Relaxed structures from a DFT study of a Si dangling bond (backed by three O) near the interface of SiO2 on Si0.75Ge0.25(001) strained to Si

They can include metastable forms and reference structures, such as a clean host or a free molecule. Learned potentials proposed many of the starting structures, and made any amorphous part.

A reaction's end (Ge20H7O69Si113, net moment 1 μB), relaxed in r2SCAN:
209
Lattice="10.8886 0 0 0 10.8886 0 0.5327 0.1803 30.2467" pbc="T T T"
O 2.82 8.192 0.147
O 8.334 2.703 0.241
Si 4.41 4.114 0.63
Si 1.661 7.097 0.588
Si 3.941 9.314 0.623
Si 1.287 1.276 0.704
Si 9.141 9.102 0.748
Si 7.254 1.561 0.756
Si 9.448 3.774 0.827
Si 7.456 7.373 0.755
Si 2.817 5.412 1.84
Si 5.585 8.199 1.937
Si 2.832 0.035 1.963
Si 5.688 2.767 2.046
Si 8.327 5.519 1.959
Si 0.1 8.199 1.958
Si 8.292 10.848 2.094
Si 0.052 2.604 2.171
Si 4.22 1.401 3.317
Si 1.506 4.067 3.311
Si 4.208 6.772 3.253
Si 1.475 9.55 3.335
Si 7.006 4.147 3.391
Si 9.705 6.802 3.368
Si 6.854 9.547 3.404
Si 9.618 1.275 3.514
Si 2.875 8.168 4.647
Si 2.881 2.757 4.703
Ge 5.539 5.443 4.736
Si 8.302 8.183 4.703
Si 8.316 2.753 4.774
Ge 0.145 5.407 4.753
Ge 0.129 10.817 4.833
Ge 5.511 10.908 4.783
Ge 1.525 1.392 6.143
Si 4.196 4.075 6.149
Ge 1.541 6.831 6.123
Ge 6.949 6.836 6.138
Si 4.158 9.497 6.134
Ge 6.935 1.406 6.169
Si 9.668 4.056 6.173
Si 9.615 9.473 6.183
Si 5.553 2.754 7.543
Si 2.874 5.443 7.533
Si 8.308 5.426 7.515
Si 11.009 8.149 7.525
Si 5.548 8.19 7.52
Si 2.848 10.87 7.525
Si 8.297 10.882 7.539
Si 11.02 2.721 7.551
Si 4.189 1.377 8.865
Si 9.643 1.366 8.91
Si 1.518 4.066 8.887
Si 6.954 4.08 8.894
Si 4.209 6.827 8.903
Si 9.656 6.787 8.875
Si 1.481 9.511 8.882
Si 6.92 9.531 8.888
Si 8.299 8.159 10.213
Si 2.887 2.735 10.264
Si 8.304 2.742 10.286
Ge 5.577 5.435 10.285
Ge 11.008 5.399 10.265
Si 2.854 8.196 10.269
Ge 5.529 10.906 10.264
Ge 10.999 10.856 10.291
Si 9.599 9.468 11.64
Ge 1.538 1.368 11.674
Ge 6.895 1.412 11.697
Si 4.223 4.064 11.689
Si 9.66 4.059 11.699
Ge 1.517 6.788 11.668
Ge 6.981 6.828 11.692
Si 4.169 9.563 11.677
Si 11.043 2.714 13.044
Si 10.94 8.099 13.003
Si 5.56 8.232 12.992
Si 8.227 10.819 12.981
Si 2.915 5.428 13.064
Si 8.339 5.427 13.092
Si 2.862 10.9 13.13
Si 5.54 2.778 13.157
Si 9.61 1.284 14.245
Si 1.422 9.426 14.31
Si 1.558 4.053 14.405
Si 4.272 6.883 14.367
Si 6.883 9.524 14.425
Si 6.981 4.131 14.499
Si 9.651 6.796 14.496
Si 4.188 1.416 14.557
Si 10.901 10.747 15.582
Si 8.379 2.647 15.696
Si 2.809 8.155 15.695
Ge 11.094 5.407 15.816
Ge 5.774 5.737 15.838
Si 8.276 8.216 15.801
Si 3.028 2.969 15.942
Ge 5.583 10.914 15.902
O 1.077 0.887 16.289
Si 10.08 3.612 16.98
Si 7.304 1.159 17.147
Si 4.212 4.599 17.078
Si 1.819 6.572 17.119
Si 3.959 9.609 17.09
Si 9.423 9.754 17.094
Si 0.814 1.999 17.439
O 2.322 2.619 17.443
Ge 6.941 7.179 17.496
O 3.032 5.603 17.647
O 8.373 10.902 17.648
H 3.028 10.534 17.795
O 5.023 3.978 18.346
H 9.65 3.978 18.341
O 6.81 2.011 18.449
O 1.112 7.217 18.436
O 10 8.969 18.417
Si 5.342 8.565 18.608
O 11.207 1.196 18.756
Si 6.327 3.411 19.103
O 7.554 4.479 19.143
O 9.598 6.42 19.186
Si 10.639 7.675 19.168
Si 8.016 6.033 19.375
O 5.94 9.857 19.451
O 4.759 7.534 19.756
Si 10.927 1.237 20.344
O 5.855 3.121 20.605
O 9.338 1.181 20.711
O 11.049 8.14 20.662
O 0.677 2.612 20.871
Si 5.645 10.415 20.95
O 4.655 0.799 21.01
O 7.752 6.339 20.962
O 0.709 10.782 20.972
O 3.265 2.981 21.228
Si 4.566 7.674 21.364
Si 4.722 2.356 21.457
O 1.595 4.975 21.61
Si 10.941 9.444 21.614
O 7.045 10.899 21.569
O 3.041 7.277 21.72
Si 8.601 0.26 21.836
Si 1.785 3.356 21.773
O 4.938 9.204 21.774
O 9.36 9.719 21.865
O 5.522 6.673 22.189
Si 7.022 6.12 22.399
Si 2.33 6.077 22.54
O 7.005 4.56 22.858
O 5.218 2.544 22.989
O 0.792 9.168 23.015
O 8.744 0.979 23.268
O 1.515 2.83 23.274
O 3.471 5.249 23.336
O 1.33 6.687 23.646
O 7.704 6.977 23.593
Si 6.217 3.514 23.824
H 1.984 3.217 24.021
Si 0.663 8.057 24.178
O 10.015 7.752 24.482
H 4.096 1.09 24.728
Si 8.094 1.213 24.721
O 7.212 2.57 24.676
O 5.352 4.381 24.884
Si 3.923 5.125 24.873
Si 8.578 7.225 24.932
O 7.19 10.804 25.132
H 3.716 0.724 25.255
O 2.761 4.202 25.536
O 4.039 6.582 25.549
O 1.364 8.585 25.52
O 9.322 1.436 25.748
O 8.719 5.819 25.741
O 7.951 8.371 25.9
O 5.433 8.838 25.941
Si 6.879 9.565 26.14
O 0.761 2.693 26.374
Si 4.545 7.665 26.643
Si 2.135 9.429 26.671
Si 2.035 3.572 26.835
Si 10.159 2.241 26.863
O 9.361 3.616 27.206
Si 8.969 5.194 27.215
O 3.251 8.396 27.301
O 3.108 2.626 27.581
O 5.283 4.16 27.646
O 6.925 10.195 27.639
O 5.41 6.839 27.747
O 1.623 4.796 27.797
O 1.062 9.935 27.785
O 10.178 6.04 27.918
O 5.368 1.454 27.969
O 10.355 1.202 28.099
O 7.603 5.358 28.056
Si 4.564 2.827 28.248
Si 6.02 5.45 28.323
Si 6.154 0.241 28.713
Si 0.579 5.541 28.775
Si 11.011 10.777 28.802
O 9.895 9.768 29.417
O 1.381 6.743 29.5
O 5.108 10.198 29.53
H 7.708 7.325 29.565
O 7.224 0.942 29.694
O 4.42 3.124 29.836
O 10.919 4.463 29.839
O 5.762 5.374 29.929
H 2.344 2.407 29.968
O 0.963 0.345 30.099

A reaction's end (Ge20H7O69Si113, net moment 1 μB), relaxed in r2SCAN:
209
Lattice="10.8886 0 0 0 10.8886 0 0.5327 0.1803 30.2467" pbc="T T T"
O 2.814 8.223 0.101
O 8.344 2.719 0.218
Si 1.674 7.12 0.595
Si 3.941 9.327 0.638
Si 1.322 1.328 0.743
Si 4.414 4.11 0.651
Si 7.268 1.587 0.777
Si 7.463 7.388 0.776
Si 9.148 9.097 0.775
Si 9.438 3.79 0.857
Si 2.819 5.42 1.831
Si 5.581 8.216 1.938
Si 2.843 0.046 1.975
Si 8.325 5.529 1.976
Si 0.102 8.203 1.968
Si 5.696 2.779 2.062
Si 8.299 10.856 2.092
Si 0.043 2.618 2.185
Si 4.202 6.79 3.249
Si 4.224 1.416 3.327
Si 1.512 4.076 3.309
Si 1.481 9.556 3.34
Si 7.01 4.161 3.405
Si 9.703 6.815 3.378
Si 6.86 9.556 3.404
Si 9.609 1.287 3.524
Si 2.874 8.176 4.642
Si 2.882 2.77 4.697
Ge 5.528 5.455 4.735
Si 8.302 8.195 4.693
Si 8.31 2.765 4.776
Ge 0.141 5.409 4.751
Ge 0.125 10.822 4.832
Ge 5.511 10.911 4.783
Ge 1.525 1.403 6.139
Ge 1.539 6.838 6.121
Ge 6.949 6.851 6.135
Si 4.154 9.5 6.133
Ge 6.932 1.416 6.172
Si 4.189 4.084 6.15
Si 9.663 4.06 6.176
Si 9.608 9.478 6.181
Si 11.013 2.725 7.545
Si 5.541 2.761 7.538
Si 2.867 5.445 7.529
Si 8.301 5.429 7.506
Si 5.54 8.196 7.515
Si 10.998 8.154 7.515
Si 2.844 10.872 7.516
Si 8.292 10.885 7.532
Si 4.18 1.383 8.857
Si 9.634 1.372 8.901
Si 1.512 4.068 8.88
Si 6.948 4.084 8.884
Si 4.2 6.833 8.895
Si 9.645 6.795 8.866
Si 1.475 9.514 8.869
Si 6.915 9.534 8.88
Si 8.289 8.162 10.205
Si 2.876 2.737 10.257
Si 8.295 2.746 10.274
Ge 5.565 5.435 10.274
Ge 10.995 5.401 10.253
Si 2.845 8.201 10.257
Ge 5.518 10.908 10.253
Ge 10.987 10.855 10.279
Si 9.588 9.47 11.634
Ge 1.525 1.369 11.666
Ge 6.886 1.416 11.688
Si 4.212 4.065 11.681
Si 9.649 4.062 11.69
Ge 1.507 6.791 11.656
Ge 6.969 6.831 11.683
Si 4.157 9.567 11.668
Si 11.029 2.717 13.034
Si 10.928 8.101 12.991
Si 5.546 8.235 12.982
Si 8.217 10.821 12.973
Si 5.527 2.778 13.147
Si 2.903 5.428 13.052
Si 8.327 5.428 13.081
Si 2.85 10.901 13.12
Si 9.598 1.287 14.239
Si 1.41 9.428 14.3
Si 1.546 4.056 14.393
Si 4.256 6.886 14.356
Si 6.869 9.528 14.414
Si 4.174 1.417 14.547
Si 6.969 4.131 14.486
Si 9.639 6.799 14.482
Si 10.887 10.748 15.572
Si 8.362 2.647 15.69
Si 2.795 8.156 15.689
Ge 11.082 5.411 15.803
Ge 5.756 5.735 15.824
Si 8.265 8.221 15.786
Si 3.018 2.974 15.928
Ge 5.568 10.915 15.897
O 1.065 0.874 16.3
Si 10.065 3.617 16.965
Si 7.289 1.159 17.142
Si 4.198 4.601 17.069
Si 1.808 6.571 17.108
Si 3.944 9.608 17.088
Si 9.407 9.757 17.081
Si 0.802 2.011 17.421
O 2.31 2.625 17.435
Ge 6.925 7.183 17.476
O 3.021 5.605 17.649
O 8.36 10.904 17.653
H 3.02 10.526 17.812
O 5.005 3.979 18.346
H 9.649 3.974 18.335
O 1.104 7.215 18.435
O 9.987 8.976 18.416
O 6.796 2.007 18.457
Si 5.335 8.566 18.601
O 11.201 1.231 18.76
Si 6.315 3.413 19.092
O 7.543 4.48 19.141
Si 10.626 7.675 19.147
O 9.585 6.422 19.187
Si 7.997 6.04 19.344
O 5.925 9.863 19.457
O 4.771 7.541 19.778
Si 10.91 1.26 20.336
O 5.848 3.137 20.606
O 9.321 1.201 20.71
O 11.036 8.142 20.654
O 0.658 2.621 20.905
O 7.726 6.352 20.939
Si 5.626 10.435 20.941
O 4.634 0.818 21.017
O 0.688 10.799 20.966
O 3.254 3.004 21.24
Si 4.575 7.699 21.376
Si 4.715 2.375 21.453
O 1.581 4.99 21.629
Si 10.91 9.458 21.575
O 7.021 10.926 21.574
O 3.045 7.299 21.741
Si 8.58 0.274 21.822
Si 1.775 3.367 21.784
O 4.92 9.234 21.788
O 9.333 9.727 21.846
O 5.532 6.722 22.238
Si 7.032 6.141 22.383
Si 2.332 6.092 22.535
O 7 4.587 22.863
O 5.204 2.564 22.995
O 0.754 9.188 22.998
O 8.738 0.972 23.268
O 1.525 2.855 23.298
O 3.465 5.273 23.349
O 7.779 6.989 23.558
O 1.325 6.706 23.654
Si 6.213 3.532 23.816
H 1.968 3.293 24.032
Si 0.644 8.072 24.135
O 10.042 7.802 24.605
Si 8.094 1.232 24.714
O 7.213 2.589 24.667
O 5.353 4.401 24.887
Si 3.927 5.137 24.877
Si 8.576 7.234 24.937
O 7.181 10.831 25.149
O 1.442 8.67 25.45
O 2.754 4.243 25.553
O 4.04 6.609 25.552
O 9.335 1.455 25.729
O 8.716 5.83 25.739
O 7.896 8.367 25.884
O 5.394 8.901 25.986
H 3.265 10.474 25.959
Si 6.88 9.597 26.164
H 2.781 10.947 26.311
O 0.792 2.681 26.381
Si 4.606 7.644 26.65
Si 10.171 2.257 26.848
Si 1.989 9.131 26.838
Si 2.054 3.58 26.856
O 9.391 3.636 27.183
Si 8.998 5.211 27.215
O 3.272 8.372 27.333
O 3.152 2.615 27.54
O 5.322 4.16 27.635
O 5.458 6.831 27.74
O 6.951 10.202 27.66
O 1.644 4.782 27.836
O 1.097 10.015 27.755
O 5.383 1.443 27.941
O 10.231 6.059 27.872
O 10.351 1.204 28.074
O 7.642 5.364 28.065
Si 4.601 2.827 28.245
Si 6.061 5.433 28.347
Si 6.168 0.252 28.74
Si 0.593 5.558 28.8
Si 11 10.835 28.853
O 9.951 9.762 29.415
O 1.407 6.792 29.455
O 5.101 10.207 29.517
H 7.71 7.333 29.585
O 7.228 0.976 29.698
O 4.449 3.126 29.82
O 10.897 4.511 29.855
O 5.776 5.368 29.933
H 2.366 2.477 30.014
O 1.035 0.406 30.058

A reaction's end (Ge20H7O69Si113, net moment 1 μB), relaxed in r2SCAN:
209
Lattice="10.8886 0 0 0 10.8886 0 0.5327 0.1803 30.2467" pbc="T T T"
O 2.815 8.198 0.166
O 8.328 2.708 0.26
Si 4.403 4.118 0.646
Si 1.657 7.103 0.606
Si 3.937 9.32 0.641
Si 1.282 1.28 0.72
Si 7.25 1.566 0.774
Si 9.442 3.78 0.846
Si 7.451 7.379 0.773
Si 9.137 9.106 0.765
Si 2.813 5.417 1.857
Si 2.827 0.041 1.981
Si 8.321 5.525 1.978
Si 0.095 8.204 1.976
Si 5.58 8.205 1.955
Si 5.682 2.772 2.062
Si 8.288 10.853 2.112
Si 0.047 2.609 2.188
Si 4.215 1.406 3.335
Si 1.501 4.072 3.329
Si 4.203 6.777 3.271
Si 6.999 4.152 3.408
Si 9.7 6.807 3.386
Si 1.47 9.555 3.353
Si 6.849 9.552 3.422
Si 9.613 1.28 3.531
Si 2.876 2.762 4.72
Si 2.87 8.174 4.664
Si 8.296 8.188 4.721
Si 8.311 2.758 4.791
Ge 0.14 5.412 4.77
Ge 5.533 5.448 4.754
Ge 5.506 10.913 4.801
Ge 0.124 10.822 4.851
Ge 1.536 6.836 6.14
Ge 1.52 1.397 6.161
Ge 6.93 1.412 6.187
Si 4.191 4.08 6.167
Si 9.662 4.061 6.19
Ge 6.944 6.841 6.156
Si 4.152 9.502 6.151
Si 9.609 9.479 6.201
Si 8.303 5.431 7.532
Si 5.543 8.195 7.538
Si 11.003 8.155 7.542
Si 2.843 10.875 7.543
Si 11.015 2.727 7.568
Si 5.547 2.759 7.561
Si 2.869 5.448 7.551
Si 8.292 10.888 7.557
Si 4.184 1.382 8.883
Si 9.637 1.371 8.928
Si 1.513 4.071 8.905
Si 6.948 4.085 8.912
Si 4.204 6.832 8.921
Si 9.651 6.792 8.893
Si 1.476 9.516 8.899
Si 6.915 9.537 8.905
Si 8.294 8.164 10.231
Si 2.881 2.74 10.282
Si 8.298 2.747 10.304
Ge 5.572 5.44 10.303
Ge 11.002 5.404 10.283
Si 2.849 8.202 10.287
Ge 5.523 10.911 10.281
Ge 10.993 10.861 10.309
Ge 1.531 1.373 11.693
Ge 6.889 1.417 11.715
Si 4.217 4.069 11.707
Si 9.654 4.065 11.717
Ge 1.512 6.793 11.686
Ge 6.975 6.833 11.71
Si 9.593 9.474 11.659
Si 4.163 9.569 11.695
Si 10.935 8.104 13.02
Si 5.555 8.238 13.01
Si 8.221 10.825 13
Si 11.037 2.72 13.062
Si 2.909 5.433 13.081
Si 8.333 5.433 13.11
Si 2.857 10.906 13.148
Si 5.535 2.783 13.175
Si 9.603 1.29 14.265
Si 1.417 9.432 14.328
Si 1.552 4.059 14.422
Si 4.266 6.888 14.385
Si 6.877 9.53 14.444
Si 6.975 4.136 14.517
Si 9.645 6.801 14.513
Si 4.182 1.421 14.575
Si 10.895 10.753 15.6
Si 8.371 2.653 15.717
Si 2.803 8.161 15.714
Ge 11.088 5.412 15.833
Si 8.27 8.222 15.818
Ge 5.768 5.742 15.854
Ge 5.577 10.919 15.922
Si 3.022 2.975 15.959
O 1.072 0.891 16.309
Si 10.075 3.618 16.998
Si 4.206 4.605 17.094
Si 1.813 6.577 17.136
Si 3.954 9.613 17.11
Si 9.416 9.759 17.111
Si 7.296 1.165 17.169
Si 0.809 2.006 17.458
O 2.316 2.625 17.46
Ge 6.938 7.182 17.512
O 3.026 5.609 17.664
O 8.368 10.908 17.667
H 3.023 10.537 17.817
O 5.017 3.981 18.361
H 9.646 3.985 18.359
O 9.993 8.973 18.434
O 6.802 2.014 18.474
O 1.105 7.221 18.453
Si 5.341 8.568 18.625
O 11.203 1.205 18.776
Si 6.319 3.416 19.124
O 7.548 4.482 19.16
O 9.592 6.425 19.205
Si 10.633 7.68 19.185
Si 8.01 6.035 19.393
O 5.943 9.861 19.464
O 4.762 7.539 19.777
Si 10.922 1.248 20.364
O 5.842 3.137 20.627
O 9.332 1.195 20.73
O 11.044 8.149 20.678
O 0.672 2.624 20.89
O 4.653 0.81 21.007
O 7.744 6.34 20.98
Si 5.643 10.427 20.958
O 0.702 10.793 20.994
O 3.255 2.982 21.263
Si 4.567 7.687 21.385
Si 4.716 2.359 21.479
O 1.594 4.99 21.623
Si 10.931 9.452 21.629
O 7.038 10.916 21.583
O 3.041 7.291 21.739
Si 1.775 3.37 21.795
O 4.936 9.218 21.788
Si 8.594 0.27 21.852
O 9.349 9.727 21.873
O 5.523 6.691 22.216
Si 7.02 6.125 22.421
Si 2.329 6.09 22.556
O 6.994 4.566 22.881
O 5.219 2.536 23.01
O 0.775 9.176 23.033
O 8.74 0.981 23.288
O 1.489 2.86 23.299
O 3.469 5.258 23.352
O 7.715 6.98 23.609
H 2.849 0.433 23.722
O 1.33 6.699 23.663
Si 6.209 3.513 23.844
H 3.484 10.938 23.769
H 1.948 3.26 24.045
Si 0.664 8.068 24.199
O 10.021 7.756 24.521
Si 8.09 1.218 24.741
O 7.212 2.577 24.697
O 5.339 4.377 24.904
Si 3.917 5.131 24.889
Si 8.579 7.228 24.954
O 7.184 10.811 25.152
O 2.745 4.216 25.55
O 1.378 8.607 25.529
O 4.039 6.586 25.567
O 9.32 1.438 25.767
O 8.712 5.821 25.762
O 7.946 8.374 25.918
O 5.429 8.844 25.956
Si 6.876 9.569 26.159
O 0.756 2.7 26.394
Si 4.543 7.671 26.661
Si 2.143 9.445 26.691
Si 10.156 2.244 26.883
Si 2.032 3.578 26.852
O 9.355 3.618 27.226
Si 8.966 5.196 27.235
O 3.25 8.4 27.32
O 3.114 2.63 27.583
O 5.286 4.165 27.663
O 6.921 10.197 27.658
O 1.626 4.796 27.824
O 5.412 6.845 27.763
O 1.06 9.94 27.802
O 10.18 6.041 27.931
O 5.369 1.46 27.984
O 10.352 1.206 28.119
O 7.604 5.364 28.081
Si 4.564 2.833 28.261
Si 6.02 5.457 28.341
Si 6.151 0.245 28.731
Si 0.577 5.545 28.794
Si 11.008 10.779 28.82
O 9.892 9.77 29.434
O 1.377 6.749 29.518
O 5.102 10.206 29.548
H 7.702 7.331 29.584
O 7.221 0.946 29.712
O 4.413 3.13 29.849
O 10.913 4.47 29.859
O 5.756 5.38 29.946
H 2.338 2.408 29.98
O 0.959 0.346 30.119

A reaction's end (Ge20H7O69Si113, net moment 1 μB), relaxed in r2SCAN:
209
Lattice="10.8886 0 0 0 10.8886 0 0.5327 0.1803 30.2467" pbc="T T T"
O 2.819 8.192 0.167
O 8.333 2.704 0.262
Si 1.661 7.097 0.609
Si 3.941 9.314 0.644
Si 1.287 1.276 0.726
Si 4.409 4.113 0.654
Si 7.255 1.561 0.776
Si 9.448 3.774 0.849
Si 7.458 7.373 0.773
Si 9.147 9.1 0.762
Si 2.817 5.412 1.861
Si 2.832 0.035 1.984
Si 8.327 5.52 1.98
Si 0.101 8.199 1.98
Si 5.586 8.199 1.956
Si 5.689 2.766 2.068
Si 8.295 10.846 2.109
Si 0.052 2.605 2.192
Si 4.22 1.4 3.338
Si 1.506 4.067 3.332
Si 4.209 6.772 3.273
Si 7.006 4.147 3.411
Si 9.706 6.802 3.389
Si 1.475 9.55 3.357
Si 6.856 9.547 3.422
Si 9.618 1.274 3.533
Si 2.881 2.757 4.723
Si 2.876 8.168 4.667
Si 8.302 8.183 4.723
Si 8.317 2.752 4.794
Ge 0.145 5.407 4.774
Ge 5.539 5.443 4.756
Ge 5.513 10.907 4.803
Ge 0.129 10.816 4.854
Ge 1.541 6.831 6.143
Ge 1.525 1.392 6.164
Ge 6.935 1.406 6.189
Si 4.196 4.075 6.17
Si 9.668 4.055 6.193
Ge 6.95 6.836 6.158
Si 4.159 9.496 6.154
Si 9.615 9.473 6.204
Si 8.308 5.426 7.535
Si 11.009 8.149 7.545
Si 5.548 8.19 7.541
Si 2.849 10.869 7.545
Si 11.02 2.721 7.571
Si 5.553 2.753 7.563
Si 2.874 5.443 7.554
Si 8.297 10.882 7.559
Si 4.189 1.377 8.886
Si 9.643 1.365 8.931
Si 1.518 4.065 8.908
Si 6.954 4.08 8.914
Si 4.209 6.826 8.924
Si 9.656 6.787 8.896
Si 1.481 9.51 8.902
Si 6.92 9.531 8.908
Si 8.299 8.158 10.234
Si 2.886 2.735 10.285
Si 8.303 2.742 10.307
Ge 5.577 5.434 10.306
Ge 11.007 5.399 10.286
Si 2.854 8.196 10.29
Ge 5.528 10.906 10.284
Ge 10.999 10.855 10.311
Ge 1.537 1.367 11.695
Ge 6.894 1.411 11.718
Si 4.222 4.064 11.709
Si 9.659 4.059 11.72
Ge 1.517 6.788 11.689
Ge 6.98 6.827 11.712
Si 9.599 9.468 11.661
Si 4.168 9.563 11.698
Si 10.939 8.099 13.024
Si 5.559 8.232 13.013
Si 8.227 10.819 13.003
Si 11.042 2.714 13.065
Si 2.914 5.428 13.085
Si 8.338 5.427 13.113
Si 5.539 2.778 13.178
Si 2.861 10.9 13.151
Si 9.61 1.283 14.267
Si 1.421 9.427 14.332
Si 1.558 4.053 14.425
Si 4.271 6.882 14.388
Si 6.882 9.523 14.446
Si 6.979 4.131 14.52
Si 9.649 6.795 14.516
Si 4.186 1.415 14.578
Si 10.899 10.747 15.604
Si 8.377 2.647 15.717
Si 2.808 8.155 15.717
Ge 11.093 5.407 15.835
Si 8.274 8.215 15.822
Ge 5.772 5.737 15.86
Ge 5.581 10.913 15.923
Si 3.027 2.969 15.963
O 1.075 0.885 16.316
Si 10.079 3.613 17
Si 4.21 4.598 17.099
Si 1.817 6.571 17.139
Si 3.958 9.609 17.113
Si 9.421 9.752 17.114
Si 7.302 1.158 17.168
Si 0.812 2.001 17.462
O 2.32 2.62 17.464
Ge 6.939 7.179 17.518
O 3.03 5.602 17.668
O 8.372 10.901 17.669
H 3.026 10.535 17.816
O 5.02 3.976 18.368
H 9.648 3.98 18.36
O 9.997 8.967 18.437
O 6.808 2.01 18.47
O 1.109 7.215 18.456
Si 5.34 8.565 18.631
O 11.205 1.205 18.782
Si 6.324 3.408 19.125
O 7.551 4.477 19.165
O 9.595 6.417 19.206
Si 10.636 7.673 19.188
Si 8.013 6.03 19.396
O 5.937 9.858 19.475
O 4.758 7.534 19.779
Si 10.922 1.239 20.37
O 5.853 3.119 20.628
O 9.332 1.182 20.734
O 11.045 8.137 20.682
O 0.671 2.61 20.907
O 4.648 0.8 21.032
O 7.748 6.336 20.984
Si 5.639 10.416 20.973
O 0.702 10.78 20.991
O 3.261 2.986 21.243
Si 4.563 7.675 21.388
Si 4.716 2.357 21.479
O 1.587 4.973 21.65
Si 10.934 9.441 21.632
O 7.038 10.901 21.595
O 3.038 7.273 21.742
Si 1.784 3.353 21.803
O 4.93 9.206 21.796
Si 8.595 0.258 21.858
O 9.352 9.716 21.881
O 5.522 6.678 22.214
Si 7.02 6.119 22.422
Si 2.329 6.077 22.57
O 6.998 4.559 22.881
O 5.208 2.546 23.012
O 0.785 9.166 23.033
O 8.745 0.972 23.292
O 1.533 2.818 23.304
O 3.474 5.25 23.362
O 7.709 6.975 23.614
O 1.34 6.694 23.682
Si 6.21 3.512 23.847
H 1.996 3.216 24.049
Si 0.664 8.064 24.205
O 10.019 7.75 24.512
Si 8.091 1.211 24.742
O 7.209 2.567 24.693
O 5.351 4.38 24.911
Si 3.923 5.124 24.9
Si 8.58 7.223 24.955
H 4.208 1.177 25.21
O 7.186 10.803 25.154
O 1.364 8.615 25.534
O 2.758 4.2 25.558
O 4.036 6.58 25.578
O 9.318 1.436 25.771
O 8.718 5.817 25.764
O 7.95 8.369 25.922
O 5.432 8.835 25.961
H 2.824 10.605 26.104
Si 6.878 9.562 26.162
O 0.756 2.694 26.399
Si 4.539 7.669 26.668
Si 2.141 9.441 26.684
Si 10.155 2.24 26.888
Si 2.031 3.573 26.858
O 9.356 3.615 27.232
Si 8.965 5.194 27.239
O 3.248 8.41 27.311
O 3.105 2.626 27.604
O 5.276 4.164 27.669
O 6.922 10.195 27.66
O 1.621 4.799 27.818
O 5.402 6.844 27.776
O 1.086 9.963 27.798
O 10.174 6.039 27.943
O 5.367 1.457 27.989
O 10.351 1.2 28.123
O 7.597 5.362 28.076
Si 4.561 2.829 28.27
Si 6.015 5.454 28.346
Si 6.153 0.242 28.733
Si 0.576 5.542 28.797
Si 11.02 10.777 28.818
O 9.91 9.757 29.429
O 1.379 6.745 29.521
H 7.708 7.323 29.584
O 5.104 10.202 29.55
O 7.223 0.943 29.713
O 4.42 3.124 29.859
O 10.92 4.463 29.861
H 2.344 2.406 29.989
O 5.761 5.374 29.953
O 0.961 0.345 30.124
